Relaxed structures from a DFT study of S substituting for Cu at the metastable form of the Σ5 (310)[001] symmetric tilt grain boundary in θ-CuAl2

They can include metastable forms and reference structures, such as a clean host or a free molecule. Learned potentials proposed many of the starting structures, and made any amorphous part.

A slab (112 Al and 56 Cu atoms), relaxed in r2SCAN with the first 24 atoms held:
168
Lattice="9.5995 0 0 -2.3999 9.4891 0 0 0 39.15" pbc="T T F"
Al 1.202 6.825 18.48
Al 6.001 6.825 18.48
Al 1.202 3.579 18.765
Al 6.001 3.579 18.765
Cu 0.028 1.049 19.015
Cu 2.376 1.049 19.015
Cu 4.827 1.049 19.015
Cu 7.175 1.049 19.015
Al -1.198 5.928 19.406
Al 3.602 5.928 19.406
Al 3.602 2.924 19.927
Al 8.401 2.924 19.927
Al -1.198 8.62 20.423
Al 3.602 8.62 20.423
Al 1.202 2.212 21.069
Al 6.001 2.212 21.069
Al 3.602 0.432 21.234
Al 8.401 0.432 21.234
Cu 0.023 4.559 21.152
Cu 2.381 4.559 21.152
Cu 4.822 4.559 21.152
Cu 7.181 4.559 21.152
Al 1.202 6.794 21.172
Al 6.001 6.794 21.172
Al -1.21 6.898 6.512
Al 3.59 6.896 6.509
Al 1.19 7.232 7.508
Al 5.989 7.233 7.509
Cu 2.391 5.016 7.649
Cu -0.009 5.016 7.653
Cu 4.791 5.016 7.652
Cu 7.191 5.017 7.651
Al 1.191 2.913 8.121
Al 5.991 2.913 8.121
Al -1.194 8.999 8.1
Al 3.605 8.998 8.099
Al 3.592 3.434 9.228
Al 8.391 3.434 9.23
Al -1.208 6.54 9.284
Al 3.591 6.539 9.284
Cu -0.002 1.216 9.484
Cu 2.393 1.219 9.485
Cu 4.797 1.215 9.483
Cu 7.192 1.218 9.484
Al 1.194 8.522 9.839
Al 5.995 8.522 9.841
Al 1.195 5.285 9.905
Al 5.994 5.285 9.905
Al 1.193 2.848 11.062
Al 5.993 2.848 11.062
Al -1.207 9.164 11.143
Al 3.592 9.164 11.142
Cu -0.006 6.919 11.445
Cu 2.395 6.918 11.447
Cu 4.794 6.919 11.445
Cu 7.194 6.919 11.447
Al 3.596 4.652 11.646
Al 8.395 4.652 11.647
Al 3.596 1.51 11.715
Al 8.396 1.509 11.715
Al 1.195 8.573 12.938
Al 5.995 8.574 12.938
Al 1.191 5.343 13.036
Al 5.991 5.343 13.037
Cu -0.004 3.114 13.311
Cu 2.39 3.115 13.308
Cu 4.796 3.113 13.311
Cu 7.19 3.115 13.308
Al 1.195 0.873 13.552
Al 5.995 0.872 13.55
Al -1.201 7.141 13.665
Al 3.598 7.141 13.665
Al 3.591 1.52 14.883
Al 8.39 1.519 14.883
Al 3.596 4.734 14.897
Al 8.396 4.734 14.897
Cu -0.009 8.79 15.168
Cu 2.403 8.79 15.165
Cu 4.791 8.79 15.166
Cu 7.203 8.789 15.166
Al 1.2 6.549 15.449
Al 6 6.548 15.45
Al 1.2 3.382 15.559
Al 6 3.382 15.56
Al 1.2 0.957 16.745
Al 6 0.957 16.745
Al -1.203 7.308 16.879
Al 3.598 7.308 16.877
Cu -0.005 5.032 17.146
Cu 2.407 5.033 17.147
Cu 4.794 5.033 17.147
Cu 7.208 5.032 17.148
Al 3.605 2.718 17.241
Al 8.403 2.718 17.241
Al 1.202 9.153 17.33
Al 6 9.153 17.329
Al 3.601 2.852 22.685
Al 8.406 2.857 22.686
Al -1.194 6.098 22.706
Al 3.603 6.097 22.707
Cu 0.003 8.316 22.801
Cu 2.403 8.314 22.794
Cu 4.803 8.315 22.8
Cu 7.203 8.314 22.805
Al 1.205 0.981 23.332
Al 6.002 0.977 23.331
Al 1.202 4.267 23.37
Al 6.001 4.264 23.366
Al 3.604 0.326 24.545
Al 8.406 0.329 24.542
Al 1.202 6.725 24.46
Al 6.004 6.72 24.461
Cu 0.002 2.591 24.879
Cu 2.406 2.59 24.873
Cu 4.806 2.588 24.865
Cu 7.208 2.595 24.871
Al 3.598 4.846 25.111
Al -1.197 4.852 25.113
Al -1.198 8.035 25.114
Al 3.6 8.047 25.099
Al 1.222 0.936 26.396
Al 6.015 0.94 26.384
Al 1.201 4.181 26.476
Al 5.999 4.175 26.473
Cu 0 6.417 26.727
Cu 2.395 6.44 26.714
Cu 4.799 6.434 26.704
Cu 7.205 6.407 26.731
Al 6.029 8.648 26.968
Al 1.198 8.659 26.985
Al 3.607 2.327 27.079
Al 8.421 2.341 27.094
Al 3.579 4.768 28.201
Al 8.387 4.779 28.321
Al -1.181 7.931 28.406
Al 3.615 7.971 28.354
Cu 0.045 0.678 28.625
Cu 4.81 0.736 28.617
Cu 7.233 0.706 28.593
Cu 2.425 0.7 28.655
Al 1.18 2.943 28.848
Al 6.001 2.952 28.87
Al 5.999 6.116 28.95
Al 1.162 6.176 28.99
Al 8.433 2.158 30.229
Al 1.325 8.59 30.223
Al 6.057 8.552 30.15
Al 3.564 2.275 30.312
Cu 2.364 4.515 30.397
Cu 4.744 4.542 30.396
Cu -0.039 4.417 30.574
Cu 7.155 4.412 30.58
Al 6.051 0.435 30.75
Al -1.139 6.619 30.797
Al 3.594 6.824 30.79
Al 1.349 0.35 30.907
Al 5.961 6.076 32.035
Al 1.277 2.908 32.074
Al 1.239 6.014 32.116
Al 5.568 3.119 32.223
Cu 7.329 8.096 32.323
Cu 0.157 8.165 32.353
Cu 4.906 8.345 32.395
Al 8.213 3.336 32.646
Al 3.489 4.689 32.722
Al 9.075 0.839 32.756
Al 2.488 8.606 32.826
Cu 6.694 1.171 32.964

A slab (112 Al, 55 Cu and 1 S atoms), relaxed in r2SCAN with the first 24 atoms held:
168
Lattice="9.5995 0 0 -2.3999 9.4891 0 0 0 39.15" pbc="T T F"
Al 1.202 6.825 18.48
Al 6.001 6.825 18.48
Al 1.202 3.579 18.765
Al 6.001 3.579 18.765
Cu 0.028 1.049 19.015
Cu 2.376 1.049 19.015
Cu 4.827 1.049 19.015
Cu 7.175 1.049 19.015
Al -1.198 5.928 19.406
Al 3.602 5.928 19.406
Al 3.602 2.924 19.927
Al 8.401 2.924 19.927
Al -1.198 8.62 20.423
Al 3.602 8.62 20.423
Al 1.202 2.212 21.069
Al 6.001 2.212 21.069
Al 3.602 0.432 21.234
Al 8.401 0.432 21.234
Cu 0.023 4.559 21.152
Cu 2.381 4.559 21.152
Cu 4.822 4.559 21.152
Cu 7.181 4.559 21.152
Al 1.202 6.794 21.172
Al 6.001 6.794 21.172
Al -1.212 6.894 6.516
Al 3.588 6.892 6.515
Al 1.188 7.229 7.513
Al 5.987 7.228 7.512
Cu -0.011 5.012 7.656
Cu 2.389 5.011 7.653
Cu 4.789 5.011 7.656
Cu 7.189 5.013 7.654
Al 1.189 2.908 8.123
Al 5.99 2.909 8.125
Al -1.199 8.996 8.102
Al 3.601 8.993 8.104
Al 3.589 3.429 9.232
Al 8.39 3.43 9.233
Al -1.21 6.537 9.287
Al 3.59 6.533 9.288
Cu -0.005 1.212 9.486
Cu 2.39 1.214 9.487
Cu 4.795 1.212 9.486
Cu 7.19 1.214 9.487
Al 1.192 8.52 9.844
Al 5.992 8.519 9.842
Al 1.193 5.28 9.908
Al 5.994 5.28 9.908
Al 1.19 2.843 11.064
Al 5.99 2.843 11.065
Al -1.21 9.16 11.144
Al 3.59 9.16 11.146
Cu -0.007 6.915 11.447
Cu 2.393 6.915 11.449
Cu 4.792 6.915 11.447
Cu 7.193 6.915 11.45
Al 3.595 4.648 11.65
Al 8.395 4.648 11.649
Al 3.594 1.505 11.717
Al 8.393 1.505 11.717
Al 1.194 8.57 12.941
Al 5.994 8.571 12.94
Al 1.19 5.339 13.039
Al 5.99 5.338 13.038
Cu -0.006 3.109 13.314
Cu 2.388 3.111 13.31
Cu 4.793 3.109 13.313
Cu 7.188 3.111 13.311
Al 1.194 0.869 13.554
Al 5.993 0.869 13.554
Al -1.202 7.139 13.667
Al 3.597 7.139 13.667
Al 3.589 1.516 14.887
Al 8.389 1.516 14.887
Al 3.594 4.731 14.899
Al 8.394 4.731 14.898
Cu -0.009 8.787 15.169
Cu 2.403 8.787 15.168
Cu 4.79 8.786 15.168
Cu 7.202 8.787 15.168
Al 1.2 6.545 15.449
Al 5.997 6.545 15.449
Al 1.199 3.38 15.562
Al 5.998 3.378 15.562
Al 1.2 0.954 16.746
Al 6 0.953 16.745
Al -1.203 7.302 16.873
Al 3.598 7.305 16.878
Cu -0.005 5.031 17.147
Cu 2.408 5.032 17.149
Cu 4.795 5.031 17.146
Cu 7.207 5.031 17.149
Al 3.603 2.716 17.242
Al 8.405 2.716 17.242
Al 1.201 9.153 17.331
Al 6 9.153 17.331
Al 3.603 2.857 22.682
Al 8.397 2.856 22.682
Al -1.197 6.102 22.703
Al 3.606 6.096 22.713
Cu 0.003 8.315 22.797
Cu 2.401 8.313 22.808
Cu 4.801 8.313 22.801
Cu 7.202 8.315 22.798
Al 1.2 0.979 23.332
Al 5.998 0.979 23.33
Al 1.2 4.276 23.363
Al 5.998 4.274 23.367
Al 3.6 0.334 24.544
Al 8.401 0.334 24.536
Al 1.205 6.727 24.473
Al 6.004 6.726 24.47
Cu -0.001 2.602 24.858
Cu 2.401 2.602 24.861
Cu 4.801 2.599 24.865
Cu 7.198 2.599 24.868
Al -1.212 4.856 25.115
Al 3.596 4.859 25.125
Al -1.2 8.043 25.105
Al 3.601 8.035 25.108
Al 1.217 0.949 26.372
Al 6.019 0.931 26.369
Al 1.195 4.19 26.457
Al 5.995 4.18 26.487
Cu -0.001 6.43 26.715
Cu 4.792 6.429 26.739
Cu 7.197 6.434 26.736
Cu 2.401 6.431 26.757
Al 1.227 8.655 26.973
Al 6.012 8.66 26.954
Al 3.611 2.331 27.062
Al 8.407 2.327 27.072
Al 8.385 4.765 28.245
Al 3.593 4.748 28.257
Al -1.173 7.936 28.389
Al 3.63 7.933 28.451
Cu 0.034 0.698 28.598
Cu 2.424 0.691 28.594
Cu 4.849 0.734 28.589
Cu 7.228 0.677 28.603
Al 1.198 2.94 28.8
Al 6.021 2.957 28.875
Al 1.192 6.128 28.994
Al 6.002 6.105 28.959
Al 3.602 2.35 30.047
Al 6.088 8.543 30.121
Al 1.322 8.594 30.066
Al 8.385 2.239 30.167
Cu -0.017 4.429 30.434
Cu 2.373 4.519 30.474
Cu 4.751 4.545 30.548
Cu 7.186 4.466 30.53
Al 1.336 0.136 30.845
Al -1.063 6.649 30.82
Al 6.068 0.302 30.876
Al 3.271 6.785 31.313
Al 1.24 2.57 31.799
Al 5.995 6.19 31.846
Al 5.975 2.767 31.979
Cu 0.347 8.137 32.324
Cu 4.965 8.308 32.328
Al 3.716 0.913 32.359
Cu 7.379 8.144 32.397
Al 1.013 5.15 32.529
Al 8.69 0.874 32.553
Al 3.537 3.595 32.594
Al 8.424 3.571 32.657
S 2.004 6.943 33.365

A slab (112 Al, 55 Cu and 1 S atoms), relaxed in r2SCAN with the first 24 atoms held:
168
Lattice="9.5995 0 0 -2.3999 9.4891 0 0 0 39.15" pbc="T T F"
Al 1.202 6.825 18.48
Al 6.001 6.825 18.48
Al 1.202 3.579 18.765
Al 6.001 3.579 18.765
Cu 0.028 1.049 19.015
Cu 2.376 1.049 19.015
Cu 4.827 1.049 19.015
Cu 7.175 1.049 19.015
Al -1.198 5.928 19.406
Al 3.602 5.928 19.406
Al 3.602 2.924 19.927
Al 8.401 2.924 19.927
Al -1.198 8.62 20.423
Al 3.602 8.62 20.423
Al 1.202 2.212 21.069
Al 6.001 2.212 21.069
Al 3.602 0.432 21.234
Al 8.401 0.432 21.234
Cu 0.023 4.559 21.152
Cu 2.381 4.559 21.152
Cu 4.822 4.559 21.152
Cu 7.181 4.559 21.152
Al 1.202 6.794 21.172
Al 6.001 6.794 21.172
S 1.685 1.122 6.418
Al -1.198 6.77 6.511
Al 3.589 6.858 6.568
Al 1.179 7.186 7.539
Al 6.027 7.176 7.503
Cu 7.206 4.938 7.702
Cu 0.01 4.955 7.706
Cu 2.394 4.951 7.726
Cu 4.797 4.987 7.711
Al 1.209 2.712 7.904
Al -1.243 9.116 7.974
Al 3.499 8.984 8.14
Al 5.964 2.865 8.182
Al 8.469 3.325 9.19
Al 3.533 3.384 9.301
Al 3.604 6.522 9.322
Al -1.189 6.601 9.258
Cu 4.75 1.201 9.535
Cu 7.198 1.176 9.507
Cu 0.054 1.2 9.581
Al 6.024 8.517 9.813
Al 1.2 5.266 9.938
Al 5.99 5.254 9.936
Al 1.195 8.532 9.868
Al 1.214 2.807 11.042
Al 5.977 2.807 11.082
Al -1.171 9.171 11.079
Al 3.603 9.143 11.153
Cu 0.003 6.931 11.442
Cu 7.212 6.916 11.424
Cu 2.408 6.908 11.473
Cu 4.815 6.915 11.465
Al 8.422 4.646 11.615
Al 3.569 1.518 11.678
Al 8.414 1.507 11.739
Al 3.6 4.66 11.686
Al 1.211 8.585 12.927
Al 6.009 8.579 12.934
Al 1.199 5.336 13.039
Al 6.014 5.353 13.046
Cu 0 3.132 13.331
Cu 2.395 3.108 13.318
Cu 4.799 3.115 13.32
Cu 7.199 3.13 13.295
Al 1.194 0.879 13.527
Al 5.998 0.881 13.546
Al 3.618 7.134 13.679
Al -1.196 7.156 13.652
Al 3.59 1.519 14.882
Al 8.393 1.528 14.878
Al -1.2 4.747 14.9
Al 3.6 4.727 14.907
Cu -0.001 8.796 15.149
Cu 2.408 8.791 15.17
Cu 4.796 8.803 15.162
Cu 7.208 8.798 15.167
Al 1.207 6.549 15.451
Al 6.005 6.559 15.45
Al 1.199 3.385 15.57
Al 6.005 3.383 15.559
Al 1.199 0.954 16.743
Al 6.001 0.96 16.744
Al -1.197 7.317 16.875
Al 3.608 7.307 16.87
Cu 4.797 5.032 17.148
Cu 7.209 5.036 17.142
Al 3.605 2.716 17.242
Al 8.406 2.72 17.244
Cu -0.005 5.04 17.154
Cu 2.409 5.034 17.153
Al 5.999 9.15 17.332
Al 1.198 9.155 17.328
Al 3.603 2.856 22.685
Al 8.401 2.859 22.686
Al -1.195 6.098 22.709
Al 3.605 6.097 22.709
Cu 0.003 8.315 22.799
Cu 2.403 8.315 22.797
Cu 4.803 8.315 22.801
Cu 7.203 8.315 22.798
Al 1.201 0.981 23.333
Al 6.001 0.981 23.332
Al 1.199 4.269 23.367
Al 5.999 4.269 23.366
Al 3.602 0.331 24.541
Al 8.401 0.33 24.542
Al 1.204 6.724 24.464
Al 6.002 6.723 24.463
Cu 0.001 2.595 24.87
Cu 2.402 2.597 24.872
Cu 4.801 2.595 24.87
Cu 7.202 2.598 24.872
Al -1.201 4.853 25.116
Al 3.597 4.852 25.117
Al -1.2 8.041 25.104
Al 3.601 8.043 25.105
Al 1.206 0.941 26.384
Al 6.006 0.942 26.385
Al 1.199 4.175 26.487
Al 5.999 4.175 26.488
Cu -0.001 6.425 26.722
Cu 2.401 6.428 26.726
Cu 4.799 6.426 26.722
Cu 7.201 6.428 26.726
Al 1.199 8.658 26.97
Al 5.999 8.658 26.971
Al 3.604 2.34 27.085
Al 8.404 2.339 27.085
Al -1.198 4.767 28.262
Al 3.602 4.766 28.261
Al -1.194 7.963 28.379
Al 3.605 7.963 28.378
Cu 0.008 0.707 28.608
Cu 2.401 0.708 28.608
Cu 4.808 0.707 28.608
Cu 7.201 0.708 28.61
Al 1.201 2.946 28.879
Al 6.001 2.946 28.879
Al 1.199 6.122 28.969
Al 5.998 6.122 28.969
Al 1.207 8.572 30.132
Al 6.007 8.572 30.132
Al 3.601 2.266 30.178
Al 8.402 2.267 30.178
Cu -0.003 4.493 30.513
Cu 2.406 4.493 30.512
Cu 4.796 4.493 30.512
Cu 7.206 4.493 30.513
Al -1.198 6.725 30.801
Al 3.6 6.725 30.8
Al 1.204 0.366 30.868
Al 6.004 0.367 30.868
Al 1.205 2.792 32.007
Al 6.005 2.792 32.008
Al 1.202 6.124 31.968
Al 6.001 6.125 31.965
Cu 0.014 8.259 32.359
Cu 2.393 8.258 32.359
Cu 4.814 8.261 32.358
Cu 7.193 8.258 32.36
Al 3.609 0.94 32.565
Al 8.41 0.941 32.566
Al 3.604 3.661 32.629
Al 8.404 3.662 32.63

A slab (112 Al, 55 Cu and 1 S atoms), relaxed in r2SCAN with the first 24 atoms held:
168
Lattice="9.5995 0 0 -2.3999 9.4891 0 0 0 39.15" pbc="T T F"
Al 1.202 6.825 18.48
Al 6.001 6.825 18.48
Al 1.202 3.579 18.765
Al 6.001 3.579 18.765
Cu 0.028 1.049 19.015
Cu 2.376 1.049 19.015
Cu 4.827 1.049 19.015
Cu 7.175 1.049 19.015
Al -1.198 5.928 19.406
Al 3.602 5.928 19.406
Al 3.602 2.924 19.927
Al 8.401 2.924 19.927
Al -1.198 8.62 20.423
Al 3.602 8.62 20.423
Al 1.202 2.212 21.069
Al 6.001 2.212 21.069
Al 3.602 0.432 21.234
Al 8.401 0.432 21.234
Cu 0.023 4.559 21.152
Cu 2.381 4.559 21.152
Cu 4.822 4.559 21.152
Cu 7.181 4.559 21.152
Al 1.202 6.794 21.172
Al 6.001 6.794 21.172
Al -1.21 6.894 6.514
Al 3.59 6.892 6.513
Al 1.19 7.229 7.511
Al 5.989 7.229 7.511
Cu -0.009 5.013 7.655
Cu 2.391 5.012 7.652
Cu 4.791 5.012 7.655
Cu 7.191 5.013 7.653
Al 1.191 2.91 8.124
Al 5.991 2.91 8.124
Al -1.197 8.996 8.102
Al 3.604 8.994 8.103
Al 3.592 3.431 9.232
Al 8.392 3.431 9.233
Al -1.208 6.537 9.287
Al 3.591 6.535 9.287
Cu -0.003 1.213 9.487
Cu 2.392 1.215 9.486
Cu 4.797 1.212 9.485
Cu 7.192 1.215 9.486
Al 1.194 8.519 9.841
Al 5.994 8.52 9.842
Al 1.194 5.282 9.907
Al 5.994 5.282 9.907
Al 1.193 2.845 11.064
Al 5.992 2.845 11.064
Al -1.207 9.162 11.145
Al 3.592 9.162 11.145
Cu -0.006 6.917 11.446
Cu 2.395 6.916 11.45
Cu 4.794 6.917 11.447
Cu 7.194 6.916 11.45
Al 3.596 4.649 11.649
Al 8.396 4.65 11.649
Al 3.596 1.507 11.716
Al 8.395 1.507 11.717
Al 1.195 8.573 12.939
Al 5.995 8.572 12.94
Al 1.19 5.34 13.037
Al 5.99 5.34 13.038
Cu -0.004 3.11 13.313
Cu 2.39 3.113 13.31
Cu 4.796 3.111 13.313
Cu 7.19 3.113 13.31
Al 1.197 0.87 13.553
Al 5.996 0.87 13.552
Al -1.2 7.14 13.666
Al 3.599 7.139 13.668
Al 3.59 1.517 14.885
Al 8.39 1.517 14.885
Al 3.597 4.731 14.899
Al 8.397 4.732 14.899
Cu -0.009 8.789 15.169
Cu 2.404 8.788 15.167
Cu 4.792 8.788 15.168
Cu 7.203 8.787 15.167
Al 1.2 6.546 15.45
Al 5.998 6.546 15.45
Al 1.201 3.381 15.561
Al 6 3.38 15.562
Al 1.201 0.955 16.745
Al 6 0.954 16.745
Al -1.201 7.306 16.877
Al 3.599 7.307 16.877
Cu -0.004 5.031 17.148
Cu 2.408 5.033 17.149
Cu 4.795 5.032 17.147
Al 3.604 2.718 17.241
Al 8.406 2.715 17.241
Cu 7.208 5.031 17.151
Al 1.202 9.153 17.33
Al 6.001 9.152 17.332
Al 3.606 2.858 22.688
Al 8.402 2.853 22.685
Al -1.197 6.104 22.702
Al 3.602 6.101 22.702
Cu 0.003 8.319 22.796
Cu 2.402 8.321 22.798
Cu 4.802 8.316 22.805
Cu 7.2 8.316 22.797
Al 1.2 0.979 23.336
Al 5.997 0.986 23.331
Al 1.2 4.267 23.363
Al 5.993 4.266 23.369
Al 3.602 0.335 24.544
Al 8.399 0.33 24.549
Al 1.207 6.729 24.452
Al 5.998 6.722 24.461
Cu -0.002 2.599 24.866
Cu 2.402 2.601 24.867
Cu 4.798 2.599 24.881
Cu 7.195 2.591 24.871
Al -1.215 4.849 25.11
Al 3.595 4.858 25.114
Al -1.201 8.04 25.095
Al 3.597 8.051 25.11
Al 1.209 0.944 26.368
Al 5.993 0.943 26.408
Al 1.196 4.181 26.471
Al 5.992 4.172 26.497
Cu -0.004 6.432 26.702
Cu 2.393 6.429 26.707
Cu 4.791 6.43 26.729
Cu 7.194 6.431 26.717
Al 1.204 8.667 26.963
Al 5.99 8.657 26.978
Al 3.606 2.343 27.096
Al 8.402 2.333 27.077
Al 8.373 4.773 28.23
Al 3.582 4.771 28.262
Al -1.188 7.939 28.376
Al 3.584 7.977 28.361
Cu 0.015 0.687 28.588
Cu 2.411 0.712 28.597
Cu 7.201 0.719 28.625
Cu 4.805 0.729 28.685
Al 1.225 2.931 28.834
Al 5.949 2.968 28.908
Al 1.2 6.131 28.951
Al 5.993 6.129 28.957
Al 8.381 2.306 30.134
Al 1.263 8.534 30.09
Al 6.025 8.583 30.149
Al 3.58 2.178 30.399
Cu -0.031 4.482 30.393
Cu 2.36 4.512 30.505
Cu 7.175 4.512 30.51
Cu 4.745 4.5 30.551
Al 3.599 6.692 30.718
Al 1.27 0.254 30.799
Al -1.038 6.707 30.838
Al 6.087 0.633 30.936
Al 1.047 2.762 31.824
Al 6.045 6.193 31.905
Al 5.894 2.964 32.173
S 2.631 8.289 32.192
Cu 0.254 8.129 32.416
Cu 7.35 8.257 32.413
Cu 4.953 8.36 32.375
Al 0.97 5.494 32.532
Al 8.618 1.012 32.574
Al 3.387 3.834 32.742
Al 8.371 3.788 32.665
Al 2.716 1.087 32.947
